Relaxed surfaces of MgSn5Pt3 (Imm2)

Miller indices refer to the conventional cell with roughly a = 4.5 Å, b = 13.5 Å, c = 6.4 Å. A slab's termination, or an adsorbate's site, needn't be the most stable one. Unless it was free, the lattice is the bulk crystal's, which may come from another functional.

A (031) slab (3 Mg, 9 Pt and 15 Sn atoms), relaxed in PBEsol with the first 9 atoms held:
27
Lattice="4.5045 0 0 2.2523 11.7475 0 0 0 23.6609" pbc="T T F"
Sn 4.505 2.58 10.91
Sn 4.505 10.536 10.85
Sn 2.252 6.481 11.046
Pt 2.252 3.877 11.825
Pt 4.505 7.87 11.845
Pt 4.505 0.006 11.891
Sn 2.252 1.297 12.811
Mg 4.505 5.21 12.766
Sn 2.252 9.169 12.754
Sn 4.502 5.243 7.196
Sn 2.251 9.157 7.29
Sn 2.249 1.245 7.388
Pt 4.504 2.609 8.179
Pt 4.505 10.399 8.18
Pt 2.25 6.533 8.255
Sn 2.253 3.912 9.047
Sn 4.504 7.808 9.099
Mg 2.252 11.744 9.078
Sn 2.252 4.025 14.563
Sn 4.501 7.755 14.617
Sn 4.503 0.008 14.805
Pt 2.25 9.087 15.428
Pt 2.252 1.405 15.493
Pt 4.504 5.214 15.521
Mg 4.504 10.39 16.195
Sn 4.507 2.665 16.5
Sn 2.252 6.555 16.529

A (101) slab (3 Mg, 9 Pt and 15 Sn atoms), relaxed in PBEsol with the first 9 atoms held:
27
Lattice="7.8245 0 0 -3.9122 6.7755 0 0 0 23.5547" pbc="T T F"
Mg 5.215 0 10.843
Sn 1.326 2.293 10.86
Sn -2.587 4.482 10.86
Pt 2.584 0 11.746
Pt -1.267 2.286 11.788
Pt 2.645 4.489 11.788
Sn 7.814 0 12.673
Sn 3.956 2.138 12.712
Sn 0.044 4.637 12.712
Sn 3.913 2.292 7.127
Sn 0.001 4.484 7.127
Mg 0.038 0 7.412
Pt 5.191 0 8.145
Pt 1.334 2.3 8.172
Pt -2.578 4.475 8.172
Sn 2.622 0 8.953
Sn 6.533 2.185 8.987
Sn 2.621 4.591 8.987
Mg 2.62 0 14.54
Sn -1.239 2.287 14.56
Sn 2.673 4.489 14.56
Pt 0.01 0 15.398
Pt 3.987 2.272 15.431
Pt 0.075 4.504 15.431
Sn 5.197 0 16.324
Sn 1.388 2.187 16.348
Sn -2.524 4.588 16.348

A (010) slab (2 Mg, 6 Pt and 10 Sn atoms), relaxed in PBEsol:
18
Lattice="4.5045 0 0 0 6.3978 0 0 0 25.6816" pbc="T T F"
Sn 0 6.388 7.037
Sn 0 3.205 7.305
Pt 2.252 4.743 7.337
Sn 2.252 6.394 9.405
Pt 0 1.543 9.484
Mg 2.252 3.163 9.469
Sn 0 3.258 11.581
Pt 2.252 4.865 11.728
Sn 0 0.031 11.76
Sn 2.252 3.23 13.922
Pt 0 1.666 13.953
Sn 2.252 0.059 14.101
Pt 2.252 4.742 16.198
Mg 0 6.362 16.213
Sn 0 3.195 16.277
Pt 0 1.544 18.345
Sn 2.252 0.006 18.377
Sn 2.252 3.189 18.645

A (051) slab (5 Mg, 15 Pt and 25 Sn atoms), relaxed in PBEsol with the first 16 atoms held:
45
Lattice="4.5045 0 0 2.2523 17.3704 0 0 0 27.1278" pbc="T T F"
Mg 2.252 11.461 11.606
Pt 2.252 6.19 11.857
Sn 2.252 0.858 12.151
Sn 4.505 7.647 12.481
Pt 4.505 2.385 12.637
Sn 2.252 14.388 12.846
Sn 2.252 3.847 13.249
Pt 4.505 15.849 13.466
Sn 4.505 10.669 13.594
Mg 2.252 17.352 14.102
Pt 2.252 12.081 14.352
Sn 2.252 6.749 14.647
Sn 4.505 13.538 14.977
Pt 4.505 8.276 15.133
Sn 4.505 2.908 15.342
Sn 2.252 9.738 15.745
Sn 4.503 6.443 7.297
Pt 2.251 7.863 7.827
Sn 2.252 2.64 7.892
Sn 4.504 9.485 8.137
Pt 4.505 4.047 8.541
Sn 2.251 16.183 8.652
Mg 2.252 5.543 9.148
Pt 2.252 0.298 9.417
Sn 4.503 12.299 9.594
Sn 4.504 1.721 9.965
Pt 2.252 13.798 10.139
Sn 2.251 8.558 10.356
Sn 4.505 15.275 10.737
Pt 4.504 9.957 11.001
Sn 4.504 4.772 11.116
Pt 2.253 4.351 15.91
Sn 4.505 16.585 16.107
Mg 4.505 5.799 16.545
Pt 4.506 0.618 16.802
Sn 2.253 12.699 17.212
Sn 2.255 2.049 17.613
Pt 4.506 14.22 17.568
Sn 4.505 8.724 17.861
Sn 2.255 15.663 18.274
Pt 2.253 10.205 18.372
Sn 2.253 4.979 18.592
Mg 4.505 11.648 18.842
Pt 4.505 6.38 19.108
Sn 2.253 7.876 19.89
